Relaxed surfaces of CsFr2Au3Bi2 (R-3m)

Miller indices refer to the conventional cell with roughly a = 7.0 Å, c = 22.8 Å. A slab's termination, or an adsorbate's site, needn't be the most stable one. Unless it was free, the lattice is the bulk crystal's, which may come from another functional.

A (0001) slab (12 Au, 8 Bi, 4 Cs and 8 Fr atoms), relaxed in r2SCAN with the first 10 atoms held:
32
Lattice="6.9708 0 0 0 12.0737 0 0 0 31.9869" pbc="T T F"
Bi 0 0 14.036
Bi 3.485 6.037 14.036
Fr 3.485 2.012 14.061
Fr 0 8.049 14.061
Cs 0 4.025 15.993
Cs 3.485 10.061 15.993
Fr 0 0 17.926
Fr 3.485 6.037 17.926
Bi 3.485 2.012 17.951
Bi 0 8.049 17.951
Cs 0 12.034 9.628
Fr 3.485 2.406 10.127
Fr 0 7.802 10.117
Bi 0 4.005 10.314
Bi 3.485 10.084 10.292
Au 1.658 4.943 12.317
Au 5.313 4.943 12.317
Au 3.485 8.19 12.325
Au 0 2.197 12.395
Au 1.944 11 12.411
Au 5.027 11 12.411
Au 1.541 3.086 19.576
Au 5.429 3.086 19.576
Au 3.485 11.889 19.591
Au 0 5.896 19.662
Au 1.828 9.143 19.67
Au 5.143 9.143 19.67
Bi 0 4.002 21.695
Bi 3.485 10.081 21.673
Fr 3.485 6.284 21.87
Fr 0 11.681 21.86
Cs 3.485 2.052 22.359

A (0001) slab (6 Au, 4 Bi, 2 Cs and 4 Fr atoms), relaxed in r2SCAN with the first 8 atoms held:
16
Lattice="6.9708 0 0 -3.4854 6.0369 0 0 0 30.0549" pbc="T T F"
Au 0 2.012 12.172
Au -1.743 5.031 12.172
Au 1.743 5.031 12.172
Bi 0 0 14.036
Fr 3.485 2.012 14.061
Cs 0 4.025 15.993
Fr 0 0 17.926
Bi 3.485 2.012 17.951
Cs 0 0 9.177
Bi 0 4.025 10.247
Fr 3.485 2.012 10.257
Au -1.566 3.121 19.547
Au 1.566 3.121 19.547
Au 0 5.833 19.547
Bi 0 4.025 21.608
Fr 0 0 21.947
